Relaxed point defects in Bi2O2S (Pnnm)

Each is one defect in a periodic cell, named by the atoms that it adds and removes. Nearby atoms may have rearranged, and its site needn't be the most stable one. Unless it was free, the lattice is the bulk crystal's, which may come from another functional.

P in place of one Bi atom (Bi31O32PS16, charge -2), loosely relaxed in r2SCAN:
80
Lattice="-7.8404 0 7.6979 -7.8404 0 -7.6979 0 -11.9647 0" pbc="T T T"
Bi -9.357 -10.207 -5.86
Bi -6.288 -1.807 -5.775
O -8.15 -2.986 -5.723
O -7.509 -9.132 -5.634
O -9.524 -8.924 -3.862
O -5.567 -8.936 -3.851
Bi -7.482 -7.783 -3.894
O -10.114 -3.016 -3.851
O -6.159 -3.026 -3.862
Bi -11.395 -7.726 -3.828
Bi -8.26 -4.261 -3.806
Bi -4.237 -4.225 -3.806
S -7.891 -0.086 -3.807
S -3.964 -0.076 -3.821
O -11.46 -8.997 -1.977
O -7.569 -8.975 -1.962
O -4.223 -2.968 -1.988
Bi -6.309 -1.697 -1.967
Bi -13.396 -10.23 -1.9
Bi -9.394 -10.229 -1.943
Bi -5.439 -10.225 -1.922
O -3.645 -8.946 -1.944
S -5.958 -5.952 -1.918
S -9.83 -5.888 -1.92
S -2.106 -5.83 -1.935
O -12.036 -2.986 -1.933
O -8.128 -2.97 -1.941
Bi -10.23 -1.667 -1.908
Bi -2.369 -1.685 -1.934
S -13.656 -6.092 -1.73
S -15.654 -11.89 -0.005
S -7.852 -11.944 -0.005
S -3.94 -11.88 -0.018
O -13.191 -9.17 0
O -9.513 -9.002 -0.002
O -1.741 -8.994 -0.004
O -5.603 -8.934 -0.003
Bi -11.414 -7.813 0.011
Bi -7.416 -7.678 0.002
Bi -3.459 -7.681 0.005
P -14.791 -6.719 0.008
Bi -0.534 -4.389 -0.003
Bi -12.051 -4.225 -0.008
Bi -8.209 -4.239 -0.004
Bi -4.337 -4.199 -0.009
O -14.006 -3.088 0.001
O -10.06 -2.974 0.003
O -6.171 -2.949 0.002
O -2.484 -2.84 0.002
S -11.718 -0.15 0.003
S -13.631 -6.112 1.728
Bi -13.397 -10.238 1.892
Bi -9.392 -10.233 1.933
Bi -5.452 -10.217 1.906
O -3.646 -8.947 1.941
S -5.951 -5.956 1.924
S -9.82 -5.9 1.914
S -2.106 -5.831 1.938
O -12.037 -2.983 1.93
O -8.126 -2.968 1.938
Bi -10.231 -1.669 1.919
Bi -2.362 -1.689 1.95
O -11.458 -9.001 1.978
O -7.565 -8.978 1.961
O -4.22 -2.966 1.983
Bi -6.304 -1.693 1.987
O -5.57 -8.936 3.842
Bi -11.398 -7.721 3.83
Bi -8.256 -4.253 3.802
Bi -4.239 -4.227 3.791
S -7.891 -0.08 3.799
S -3.964 -0.083 3.815
O -9.524 -8.924 3.857
Bi -7.487 -7.78 3.898
O -10.117 -3.018 3.852
O -6.16 -3.025 3.864
O -7.509 -9.123 5.637
O -8.152 -2.971 5.715
Bi -9.359 -10.207 5.846
Bi -6.289 -1.803 5.791

P in place of one Bi atom (Bi31O32PS16, charge -1, atomic moments summing to 0.6 μB), loosely relaxed in r2SCAN:
80
Lattice="-7.8404 0 7.6979 -7.8404 0 -7.6979 0 -11.9647 0" pbc="T T T"
Bi -9.344 -10.213 -5.863
O -8.142 -2.982 -5.764
Bi -6.271 -1.789 -5.766
O -7.512 -9.103 -5.641
O -9.522 -8.926 -3.858
O -5.57 -8.935 -3.856
Bi -7.496 -7.787 -3.882
O -10.111 -3.007 -3.862
O -6.163 -3.024 -3.859
Bi -11.382 -7.732 -3.835
Bi -8.258 -4.266 -3.813
Bi -4.217 -4.211 -3.774
S -7.906 -0.095 -3.812
S -3.959 -0.094 -3.807
O -11.458 -8.995 -1.961
O -7.557 -8.987 -1.964
O -4.218 -2.961 -1.96
Bi -6.313 -1.7 -1.96
Bi -13.398 -10.207 -1.876
Bi -9.392 -10.237 -1.938
Bi -5.432 -10.23 -1.941
O -3.639 -8.953 -1.944
S -9.849 -5.878 -1.933
S -5.952 -5.939 -1.9
S -2.122 -5.823 -1.931
O -12.036 -2.986 -1.94
O -8.142 -2.974 -1.945
Bi -10.231 -1.662 -1.916
Bi -2.369 -1.68 -1.929
S -13.73 -6.13 -1.686
S -15.648 -11.873 -0.003
S -7.853 -11.94 -0.001
S -3.944 -11.936 -0.007
O -13.256 -9.075 -0.006
O -9.503 -9 -0.004
O -5.591 -8.952 -0.005
O -1.734 -9.002 -0.005
Bi -11.383 -7.801 0.007
Bi -7.393 -7.684 0.004
Bi -3.452 -7.695 0.007
P -14.822 -6.839 0
Bi -0.547 -4.283 -0.006
Bi -12.038 -4.195 -0.006
Bi -8.214 -4.239 -0.006
Bi -4.357 -4.238 -0.009
O -13.988 -3.048 0.003
O -10.072 -2.962 0.003
O -6.187 -2.964 0.002
O -2.351 -2.938 0.001
S -11.717 -0.116 0.003
S -13.718 -6.147 1.681
Bi -13.398 -10.208 1.859
Bi -9.388 -10.239 1.922
Bi -5.438 -10.226 1.921
O -3.641 -8.953 1.945
S -9.845 -5.886 1.928
S -5.945 -5.944 1.901
S -2.121 -5.826 1.938
O -12.035 -2.985 1.937
O -8.14 -2.976 1.941
Bi -10.23 -1.663 1.93
Bi -2.365 -1.681 1.947
O -11.457 -8.995 1.961
O -7.554 -8.988 1.964
O -4.215 -2.961 1.953
Bi -6.312 -1.699 1.984
O -5.573 -8.937 3.848
Bi -11.383 -7.731 3.84
Bi -8.256 -4.265 3.803
Bi -4.22 -4.214 3.758
S -7.906 -0.091 3.805
S -3.956 -0.097 3.801
O -9.521 -8.927 3.85
Bi -7.497 -7.785 3.886
O -10.11 -3.009 3.867
O -6.164 -3.024 3.864
O -7.512 -9.099 5.644
Bi -9.346 -10.213 5.849
O -8.141 -2.98 5.76
Bi -6.269 -1.788 5.787

P in place of one Bi atom (Bi31O32PS16, charge +1, atomic moments summing to 0.6 μB), loosely relaxed in r2SCAN:
80
Lattice="-7.8404 0 7.6979 -7.8404 0 -7.6979 0 -11.9647 0" pbc="T T T"
O -7.595 -9.025 -6.35
Bi -9.595 -10.212 -5.861
S -6.007 -5.77 -5.773
O -8.168 -3.048 -5.788
Bi -6.361 -1.765 -5.824
O -9.446 -8.935 -3.98
S -7.763 -11.914 -3.867
O -5.61 -8.947 -3.935
Bi -8.246 -4.239 -3.869
Bi -4.362 -4.243 -3.885
S -11.691 -11.824 -3.839
Bi -11.266 -7.684 -3.831
Bi -7.302 -7.587 -3.848
O -10.087 -2.977 -3.832
O -6.2 -2.981 -3.839
Bi -13.085 -10.389 -2.058
S -5.978 -6.032 -2.054
Bi -9.282 -10.245 -2.02
O -7.528 -8.897 -1.963
O -3.704 -8.948 -1.969
Bi -5.538 -10.204 -1.928
O -11.37 -9.023 -1.941
S -9.803 -6.041 -1.899
S -2.115 -5.884 -1.936
O -12.047 -2.953 -1.907
O -8.131 -2.963 -1.915
O -4.222 -2.969 -1.905
Bi -10.188 -1.755 -1.909
Bi -2.265 -1.803 -1.855
Bi -6.277 -1.724 -1.916
S -11.789 -11.955 -0.002
S -7.811 -11.883 -0.009
S -3.906 -11.854 -0.007
O -9.419 -8.974 -0.002
O -1.979 -9.019 -0.004
O -5.631 -8.941 -0.004
O -13.404 -8.845 -0.005
P -14.908 -8.464 -0.002
Bi -11.191 -7.691 0.005
Bi -7.487 -7.685 0.004
Bi -3.603 -7.649 0.008
Bi -0.306 -4.604 0.002
Bi -12.19 -4.278 -0.003
Bi -8.203 -4.21 -0.003
Bi -4.245 -4.193 -0.001
O -14.047 -3.075 0.004
O -2.277 -3.075 0.004
O -10.06 -2.993 0.004
O -6.191 -2.995 0.004
S -0.213 -0.305 -0.006
Bi -5.536 -10.207 1.907
O -11.368 -9.024 1.94
S -9.807 -6.038 1.894
S -2.122 -5.879 1.925
O -8.131 -2.959 1.914
O -4.222 -2.967 1.903
O -12.052 -2.95 1.907
Bi -10.19 -1.754 1.927
Bi -2.266 -1.803 1.872
Bi -6.28 -1.72 1.943
Bi -13.085 -10.387 2.044
Bi -9.287 -10.243 2.003
O -7.528 -8.9 1.964
O -3.704 -8.949 1.968
S -5.983 -6.032 2.057
S -11.703 -11.826 3.828
Bi -11.262 -7.68 3.843
O -10.091 -2.981 3.835
O -6.199 -2.984 3.844
S -7.768 -11.931 3.862
O -5.609 -8.951 3.923
Bi -7.3 -7.591 3.856
Bi -8.244 -4.239 3.861
Bi -4.364 -4.243 3.88
O -9.444 -8.936 3.971
S -5.995 -5.773 5.767
O -8.169 -3.051 5.785
Bi -6.369 -1.762 5.846
Bi -9.595 -10.211 5.851
O -7.597 -9.019 6.345

P in place of one Bi atom (Bi31O32PS16, charge +3, atomic moments summing to 0.7 μB), loosely relaxed in r2SCAN:
80
Lattice="-7.8404 0 7.6979 -7.8404 0 -7.6979 0 -11.9647 0" pbc="T T T"
O -7.552 -9.07 -6.263
Bi -6.303 -1.833 -5.889
Bi -9.636 -10.15 -5.756
O -8.159 -3.059 -5.827
S -7.764 -11.95 -3.874
O -5.639 -8.959 -3.874
O -9.445 -8.89 -3.921
Bi -8.255 -4.213 -3.856
O -10.066 -2.955 -3.87
O -6.176 -3.032 -3.926
S -11.674 -11.843 -3.842
Bi -4.182 -4.168 -3.804
Bi -11.348 -7.677 -3.694
Bi -7.423 -7.666 -3.69
Bi -13.073 -10.469 -1.997
S -5.976 -6.018 -2.028
S -13.62 -5.937 -2.002
S -2.192 -5.813 -1.958
O -8.118 -2.962 -1.968
O -4.194 -2.932 -1.984
Bi -10.171 -1.681 -1.963
Bi -6.304 -1.675 -2.022
Bi -9.304 -10.277 -1.898
O -11.39 -9.064 -1.923
O -7.558 -8.905 -1.911
O -3.698 -8.927 -1.884
S -9.728 -6.082 -1.916
O -11.984 -2.948 -1.947
Bi -2.231 -1.662 -1.909
Bi -5.514 -10.213 -1.814
Bi -1.75 -10.109 -1.651
S -7.777 -11.903 -0.062
S -3.796 -11.788 -0.083
Bi -0.569 -4.461 -0.09
Bi -12.016 -4.184 -0.124
S -0.21 -0.316 -0.057
O -13.352 -9.145 0.045
Bi -8.134 -4.19 -0.047
Bi -4.286 -4.135 -0.044
O -14.003 -3.149 -0.031
O -10.038 -2.983 -0.047
O -2.327 -2.966 -0.049
O -6.19 -2.94 -0.032
S -11.734 -0.009 -0.034
O -9.428 -9.006 0.054
O -5.666 -8.934 0.065
O -1.993 -8.903 0.137
Bi -11.2 -7.744 0.087
Bi -7.521 -7.665 0.097
Bi -3.671 -7.591 0.136
P -14.748 -8.478 0.172
S -14.282 -6.526 0.705
Bi -2.203 -1.715 1.83
S -9.875 -6.041 1.874
S -2.247 -5.75 1.914
O -12.02 -2.97 1.853
O -8.126 -2.936 1.888
O -4.199 -2.898 1.883
Bi -10.187 -1.716 1.877
Bi -6.292 -1.665 1.941
Bi -5.594 -10.165 2.01
O -11.397 -9.031 2.017
O -7.551 -8.891 2.035
Bi -9.336 -10.232 2.137
O -3.754 -8.921 2.057
S -6.04 -6.009 2.088
Bi -13.124 -10.439 2.173
Bi -4.25 -4.186 3.716
Bi -8.196 -4.209 3.77
O -10.095 -2.974 3.785
O -6.178 -2.993 3.812
S -7.784 -0.025 3.84
S -11.64 -11.843 3.861
Bi -11.309 -7.7 3.931
O -5.67 -8.972 3.986
O -9.458 -8.917 4.027
Bi -7.357 -7.603 3.953
O -8.172 -3.022 5.71
Bi -6.354 -1.795 5.825
O -7.595 -8.666 6.522

Ru in place of one Bi atom (Bi31O32RuS16, charge -1), loosely relaxed in r2SCAN:
80
Lattice="-7.8404 0 7.6979 -7.8404 0 -7.6979 0 -11.9647 0" pbc="T T T"
S -7.853 -11.955 -7.678
Bi -9.406 -10.215 -5.82
O -8.159 -2.96 -5.678
Bi -6.326 -1.713 -5.691
O -7.55 -9.14 -5.621
Bi -7.453 -7.722 -3.976
O -9.556 -8.907 -3.856
O -5.521 -8.884 -3.897
S -3.996 -0.077 -3.854
Bi -11.424 -7.697 -3.834
Bi -8.284 -4.235 -3.763
Bi -4.303 -4.174 -3.798
O -10.136 -3 -3.814
O -6.176 -3.017 -3.822
S -7.893 -0.133 -3.782
Bi -13.349 -10.217 -1.955
Bi -9.401 -10.177 -1.96
Bi -5.436 -10.2 -1.955
O -7.531 -8.971 -1.991
O -11.485 -8.987 -1.938
O -3.57 -8.984 -1.941
S -13.608 -6.269 -1.87
S -5.778 -6.017 -1.944
S -9.806 -5.93 -1.9
O -12.071 -2.962 -1.896
O -8.145 -2.96 -1.889
O -4.189 -3.02 -1.918
Bi -6.33 -1.679 -1.888
Bi -10.258 -1.644 -1.892
Bi -2.336 -1.769 -1.83
Ru -15.072 -7.494 -0.531
O -9.508 -8.913 -0.06
Bi -11.457 -7.662 -0.062
Bi -7.404 -7.682 -0.092
S -11.727 -11.952 -0.005
S -7.801 -11.942 -0.007
S -3.928 -11.918 -0.027
O -1.577 -8.953 0.038
O -13.468 -8.874 -0.046
O -5.572 -8.928 -0.049
Bi -3.352 -7.674 -0.024
Bi -12.136 -4.203 0.021
O -14.011 -3.019 0.041
O -10.112 -2.946 0.047
Bi -8.286 -4.206 0.065
Bi -4.379 -4.236 0.089
O -6.184 -2.964 0.055
O -2.327 -2.998 0.054
Bi -0.376 -4.48 0.164
S -14.135 -6.178 1.437
Bi -9.386 -10.188 1.839
Bi -5.47 -10.195 1.844
Bi -13.4 -10.134 1.821
O -7.536 -8.961 1.861
O -11.47 -8.931 1.894
O -3.63 -8.946 1.902
S -9.888 -5.881 1.947
S -5.978 -5.875 1.929
Bi -2.32 -1.737 1.944
S -2.149 -5.793 1.986
O -12.074 -2.954 1.963
O -8.143 -2.919 1.98
O -4.229 -2.947 1.995
Bi -10.26 -1.66 2.007
Bi -6.301 -1.657 1.997
S -7.866 -11.948 3.837
O -9.499 -8.978 3.792
O -5.579 -8.967 3.811
Bi -11.333 -7.755 3.801
Bi -7.444 -7.702 3.817
Bi -8.185 -4.202 3.841
Bi -4.279 -4.214 3.832
O -10.118 -3.038 3.895
O -6.184 -2.995 3.882
S -3.967 -0.029 3.879
O -7.528 -8.964 5.695
Bi -9.346 -10.209 5.801
O -8.146 -3.009 5.782
Bi -6.335 -1.765 5.854
S -9.214 -6.367 6.047

Ru in place of one Bi atom (Bi31O32RuS16, charge +1, atomic moments summing to 1.8 μB), loosely relaxed in r2SCAN:
80
Lattice="-7.8404 0 7.6979 -7.8404 0 -7.6979 0 -11.9647 0" pbc="T T T"
S -6.375 -6.291 -6.143
O -7.413 -9.076 -5.95
Bi -9.293 -10.183 -5.828
O -8.161 -3.005 -5.777
Bi -6.301 -1.778 -5.787
S -7.896 -11.901 -3.943
O -9.449 -8.954 -3.921
O -5.547 -8.964 -3.863
Bi -11.283 -7.741 -3.862
Bi -7.338 -7.693 -3.875
O -10.131 -2.981 -3.851
O -6.205 -3.005 -3.857
S -3.951 -0.046 -3.85
Bi -8.246 -4.227 -3.815
Bi -4.228 -4.233 -3.756
S -6.032 -5.951 -2.076
Bi -13.203 -10.286 -1.971
S -2.258 -5.752 -1.962
Bi -9.307 -10.254 -1.949
Bi -5.412 -10.21 -1.882
O -11.398 -9.008 -1.943
O -7.513 -8.988 -1.911
O -3.585 -8.967 -1.875
S -9.938 -5.911 -1.927
O -12.073 -2.993 -1.894
O -8.155 -2.96 -1.929
O -4.24 -2.95 -1.937
Bi -10.267 -1.697 -1.927
Bi -6.275 -1.723 -1.925
Bi -2.309 -1.684 -1.885
S -7.867 -11.936 -0.005
O -13.288 -8.977 0.003
O -9.46 -8.957 -0.002
O -5.575 -8.92 -0.004
O -1.442 -8.583 -0.002
Ru -14.983 -7.988 0.007
Bi -11.285 -7.733 0.005
Bi -7.431 -7.735 0.004
Bi -3.403 -7.619 0.009
Bi -0.385 -4.362 -0.017
Bi -12.073 -4.231 -0.007
Bi -8.235 -4.224 -0.009
Bi -4.254 -4.205 -0.008
O -14.05 -3.094 0.001
O -10.118 -3.009 0.001
O -6.192 -2.957 -0.001
O -2.331 -2.989 -0.003
S -0.163 -0.173 0
S -11.795 -0.069 -0.002
S -3.977 -0.025 -0.009
Bi -9.302 -10.251 1.949
Bi -5.412 -10.209 1.877
O -11.393 -9.009 1.949
O -7.512 -8.983 1.915
O -3.589 -8.962 1.878
S -9.945 -5.899 1.926
O -12.075 -2.991 1.888
O -8.151 -2.956 1.921
O -4.243 -2.952 1.928
Bi -10.274 -1.69 1.936
Bi -6.277 -1.72 1.944
Bi -2.301 -1.697 1.891
Bi -13.203 -10.284 1.957
S -2.27 -5.75 1.964
S -6.041 -5.946 2.081
Bi -4.239 -4.236 3.74
Bi -8.246 -4.228 3.793
O -10.129 -2.982 3.848
S -3.941 -0.019 3.845
S -7.88 -11.895 3.933
O -9.449 -8.955 3.92
O -5.552 -8.966 3.856
Bi -11.285 -7.743 3.876
Bi -7.335 -7.686 3.893
O -6.202 -3 3.857
Bi -9.29 -10.175 5.833
O -8.159 -3.005 5.769
Bi -6.306 -1.776 5.804
O -7.412 -9.06 5.959
S -6.344 -6.286 6.137

Ru in place of one Bi atom (Bi31O32RuS16, charge +3, atomic moments summing to 1.8 μB), loosely relaxed in r2SCAN:
80
Lattice="-7.8404 0 7.6979 -7.8404 0 -7.6979 0 -11.9647 0" pbc="T T T"
S -7.541 -6.431 -6.377
Bi -9.297 -10.251 -5.775
S -9.526 -6.09 -5.767
O -8.129 -2.953 -5.762
Bi -6.338 -1.618 -5.755
O -7.489 -9.24 -5.356
Bi -4.272 -4.097 -3.857
O -10.116 -3.026 -3.859
O -6.187 -2.98 -3.865
O -5.458 -8.887 -3.784
Bi -11.392 -7.785 -3.806
Bi -8.209 -4.139 -3.817
S -8.026 -0.203 -3.762
S -3.964 -0.031 -3.842
O -9.548 -8.984 -3.748
Bi -7.492 -7.85 -3.685
O -4.205 -2.981 -1.968
Bi -10.203 -1.606 -1.998
Bi -5.366 -10.259 -1.896
O -7.515 -9.086 -1.871
O -11.502 -8.94 -1.866
S -5.677 -6.053 -1.867
O -8.148 -2.974 -1.911
O -12.062 -2.936 -1.934
Bi -6.364 -1.651 -1.914
Bi -2.42 -1.631 -1.928
Bi -13.336 -10.165 -1.819
Bi -9.439 -10.236 -1.832
O -3.504 -9.042 -1.844
S -9.838 -5.947 -1.832
S -13.856 -6.268 -1.673
Bi -0.356 -4.037 -0.118
S -11.705 -11.919 -0.015
O -5.493 -8.965 0.009
O -13.73 -8.856 0.013
O -9.491 -8.873 0
O -1.371 -8.887 0.03
Bi -7.282 -7.684 0.007
Bi -3.385 -7.744 0.005
Bi -11.248 -7.552 -0.017
Bi -8.314 -4.237 0.007
Bi -4.387 -4.227 -0.033
Bi -12.101 -4.064 -0.048
O -10.133 -2.964 0.011
O -6.17 -2.991 0.005
O -14.012 -2.89 -0.019
O -2.301 -2.928 -0.034
S -7.87 -0.074 0.016
S -3.964 -0.04 -0.004
S -0.011 -0.014 0.009
Bi -9.411 -10.166 1.898
Bi -5.41 -10.239 1.927
Bi -13.332 -10.088 1.884
O -7.501 -9.005 1.896
O -3.54 -9.018 1.919
O -11.478 -8.844 1.932
S -5.786 -6.023 1.945
S -9.855 -5.929 1.922
O -12.084 -2.888 1.908
O -8.138 -2.927 1.936
Bi -6.284 -1.672 1.882
Bi -2.373 -1.683 1.913
Bi -10.228 -1.612 1.915
O -4.197 -2.985 1.955
Bi -7.386 -7.69 3.744
S -7.874 -11.956 3.826
O -9.489 -8.992 3.825
O -5.517 -8.955 3.832
Bi -4.301 -4.151 3.826
Bi -8.199 -4.136 3.78
O -10.133 -3.006 3.849
O -6.173 -2.99 3.843
Bi -11.3 -7.755 3.919
S -3.989 -0.103 3.872
O -7.5 -9.007 5.618
Bi -9.294 -10.277 5.748
O -8.13 -2.853 5.664
Bi -6.288 -1.587 5.694
S -9.255 -6.376 6.057
Ru -7.526 -7.66 7.151

Ru in place of one Bi atom (Bi31O32RuS16, charge -3), loosely relaxed in r2SCAN:
80
Lattice="-7.8404 0 7.6979 -7.8404 0 -7.6979 0 -11.9647 0" pbc="T T T"
S -9.491 -6.236 -5.92
Bi -9.363 -10.266 -5.829
O -7.528 -9.162 -5.655
O -8.104 -2.86 -5.582
Bi -6.257 -1.645 -5.645
Bi -7.479 -7.714 -4.028
O -9.533 -8.959 -3.85
O -5.557 -8.937 -3.865
Bi -11.399 -7.747 -3.883
Bi -4.299 -4.257 -3.886
O -10.126 -3.069 -3.854
O -6.132 -3.024 -3.851
S -3.969 -0.141 -3.856
Bi -8.215 -4.224 -3.808
S -7.825 -0.068 -3.767
O -11.472 -8.969 -1.974
O -7.556 -8.952 -1.959
O -3.647 -9.015 -1.957
S -5.85 -5.988 -1.954
O -4.226 -3.054 -1.995
Bi -13.398 -10.178 -1.89
Bi -5.527 -10.182 -1.929
Bi -9.434 -10.14 -1.912
S -9.817 -5.874 -1.907
O -8.111 -2.99 -1.946
O -12.042 -2.948 -1.948
Bi -10.212 -1.669 -1.923
Bi -6.297 -1.712 -1.89
Bi -2.451 -1.73 -1.934
S -13.726 -6.19 -1.694
S -15.649 -11.922 -0.01
O -13.308 -9.09 -0.009
O -1.735 -9.128 -0.006
O -5.647 -8.985 -0.005
O -9.492 -8.94 -0.009
Bi -7.45 -7.706 0.002
Bi -3.319 -7.672 0.004
Bi -11.64 -7.648 0.004
Ru -15.471 -6.317 -0.003
Bi -8.319 -4.31 -0.004
Bi -4.354 -4.274 -0.004
Bi -12.154 -4.185 -0.01
Bi -0.285 -3.9 0.004
O -10.087 -2.993 0.004
O -6.148 -3.013 0.007
O -13.908 -2.868 -0.002
O -2.535 -2.91 0.005
S -11.637 -0.079 0.007
S -7.825 -0.081 0.005
S -4.01 -0.019 -0.001
S -13.718 -6.205 1.687
Bi -13.395 -10.179 1.866
Bi -5.527 -10.189 1.903
Bi -9.433 -10.145 1.885
S -9.813 -5.885 1.901
O -12.045 -2.954 1.944
O -8.111 -2.996 1.949
Bi -10.213 -1.678 1.943
Bi -6.297 -1.714 1.914
O -11.472 -8.963 1.962
O -7.559 -8.954 1.954
O -3.645 -9.016 1.955
S -5.842 -6.001 1.954
O -4.227 -3.047 2
Bi -2.448 -1.726 1.956
O -9.536 -8.963 3.837
Bi -8.215 -4.228 3.813
S -7.832 -0.065 3.769
O -5.561 -8.94 3.853
Bi -11.395 -7.748 3.886
Bi -4.3 -4.256 3.886
O -10.126 -3.077 3.86
O -6.138 -3.027 3.862
S -3.962 -0.136 3.851
Bi -7.479 -7.714 4.018
O -8.111 -2.856 5.586
O -7.53 -9.155 5.65
Bi -6.265 -1.643 5.671
Bi -9.364 -10.263 5.806
S -9.5 -6.228 5.921

Ru in place of one Bi atom (Bi31O32RuS16, charge -2, atomic moments summing to 0.9 μB), loosely relaxed in r2SCAN:
80
Lattice="-7.8404 0 7.6979 -7.8404 0 -7.6979 0 -11.9647 0" pbc="T T T"
S -9.43 -6.257 -5.947
Bi -9.358 -10.272 -5.831
O -7.533 -9.159 -5.652
O -8.101 -2.851 -5.591
Bi -6.249 -1.634 -5.643
Bi -7.501 -7.728 -4.007
O -5.558 -8.937 -3.864
Bi -11.41 -7.764 -3.878
Bi -4.299 -4.241 -3.885
O -10.126 -3.066 -3.857
S -3.98 -0.148 -3.855
O -9.539 -8.964 -3.849
Bi -8.21 -4.212 -3.804
O -6.134 -3.014 -3.847
S -7.832 -0.065 -3.762
O -11.476 -8.96 -1.972
O -4.227 -3.051 -1.988
Bi -13.406 -10.177 -1.881
Bi -9.428 -10.155 -1.914
Bi -5.528 -10.193 -1.934
O -7.56 -8.961 -1.944
O -3.648 -9.014 -1.947
S -5.852 -5.991 -1.942
S -9.832 -5.881 -1.921
O -12.041 -2.953 -1.94
O -8.111 -2.986 -1.937
Bi -10.211 -1.667 -1.921
Bi -6.293 -1.706 -1.888
Bi -2.46 -1.72 -1.94
S -13.765 -6.154 -1.724
S -15.635 -11.912 -0.009
O -13.291 -9.084 -0.009
O -1.749 -9.142 -0.007
O -5.622 -8.974 -0.006
O -9.541 -8.926 -0.008
Bi -11.559 -7.698 0.003
Bi -7.417 -7.68 0.004
Bi -3.354 -7.716 0.003
Ru -15.459 -6.322 -0.007
Bi -8.317 -4.308 -0.005
Bi -4.363 -4.276 -0.004
Bi -12.139 -4.178 -0.008
Bi -0.3 -3.855 0.007
O -10.094 -3 0.004
O -6.147 -3.015 0.007
O -13.908 -2.875 0
O -2.512 -2.912 0.004
S -11.638 -0.084 0.008
S -7.826 -0.052 0.005
S -4.019 -0.032 0.001
S -13.76 -6.168 1.714
Bi -13.403 -10.177 1.859
Bi -9.429 -10.161 1.885
Bi -5.527 -10.2 1.906
O -7.562 -8.964 1.937
O -3.647 -9.016 1.941
S -5.841 -6.007 1.942
S -9.821 -5.895 1.917
O -12.044 -2.959 1.94
O -8.111 -2.993 1.941
Bi -10.212 -1.676 1.941
Bi -6.296 -1.711 1.912
O -11.474 -8.955 1.962
O -4.226 -3.045 1.992
Bi -2.46 -1.714 1.96
O -9.539 -8.97 3.835
Bi -8.209 -4.218 3.809
S -7.837 -0.066 3.766
O -5.561 -8.943 3.852
Bi -11.402 -7.763 3.878
Bi -4.297 -4.237 3.885
O -10.127 -3.075 3.864
O -6.139 -3.019 3.859
S -3.973 -0.142 3.855
Bi -7.502 -7.732 3.999
O -7.535 -9.154 5.648
O -8.107 -2.854 5.6
Bi -6.257 -1.637 5.669
Bi -9.359 -10.273 5.808
S -9.436 -6.249 5.941

Ru in place of one Bi atom (Bi31O32RuS16, atomic moments summing to 0.9 μB), loosely relaxed in r2SCAN:
80
Lattice="-7.8404 0 7.6979 -7.8404 0 -7.6979 0 -11.9647 0" pbc="T T T"
S -7.846 -11.954 -7.674
Bi -9.371 -10.229 -5.835
O -8.167 -2.923 -5.668
Bi -6.322 -1.67 -5.656
O -7.521 -9.163 -5.608
Bi -7.457 -7.742 -3.972
O -9.532 -8.907 -3.865
O -5.5 -8.88 -3.895
Bi -11.39 -7.699 -3.865
Bi -8.317 -4.233 -3.763
Bi -4.308 -4.155 -3.786
O -10.154 -2.997 -3.806
O -6.189 -3.014 -3.819
S -7.913 -0.148 -3.779
S -4.019 -0.098 -3.85
Bi -13.304 -10.243 -1.974
Bi -9.383 -10.188 -1.959
Bi -5.411 -10.198 -1.956
O -7.517 -8.978 -1.999
O -11.465 -9.002 -1.949
O -3.543 -8.988 -1.93
S -13.626 -6.306 -1.87
S -5.753 -6.018 -1.927
S -9.816 -5.93 -1.899
O -12.089 -2.962 -1.884
O -8.165 -2.971 -1.884
O -4.201 -3.009 -1.905
Bi -10.266 -1.656 -1.876
Bi -6.356 -1.685 -1.884
Bi -2.376 -1.721 -1.847
Ru -15.06 -7.57 -0.531
O -13.466 -8.905 -0.07
O -9.495 -8.914 -0.066
O -5.553 -8.926 -0.051
Bi -11.413 -7.672 -0.089
Bi -7.378 -7.681 -0.106
S -11.724 -11.94 -0.013
S -7.811 -11.931 -0.003
S -3.912 -11.917 -0.027
O -1.534 -8.952 0.042
Bi -3.321 -7.67 -0.011
Bi -12.153 -4.193 0.024
O -14.034 -2.99 0.049
Bi -0.409 -4.254 0.147
Bi -8.304 -4.225 0.074
Bi -4.401 -4.231 0.098
O -10.131 -2.96 0.052
O -6.204 -2.967 0.064
O -2.337 -2.965 0.055
S -14.263 -6.241 1.297
Bi -9.365 -10.195 1.837
Bi -5.454 -10.201 1.83
Bi -13.372 -10.148 1.815
O -7.521 -8.969 1.849
O -3.608 -8.957 1.889
O -11.47 -8.922 1.888
S -9.916 -5.869 1.945
S -6.015 -5.865 1.948
S -2.213 -5.762 2.029
O -12.092 -2.954 1.961
O -8.161 -2.926 1.984
O -4.248 -2.934 2.003
Bi -10.266 -1.668 2.009
Bi -6.321 -1.659 2.003
Bi -2.367 -1.692 1.98
O -9.481 -8.986 3.801
O -5.563 -8.98 3.79
Bi -11.318 -7.777 3.801
Bi -7.402 -7.714 3.78
Bi -8.19 -4.195 3.839
Bi -4.284 -4.218 3.822
S -7.894 -0.001 3.832
O -10.129 -3.03 3.904
O -6.208 -2.991 3.887
S -3.984 -0.058 3.872
O -7.491 -8.988 5.696
Bi -9.32 -10.223 5.799
O -8.156 -2.986 5.8
Bi -6.331 -1.739 5.84
S -9.078 -6.404 6.147
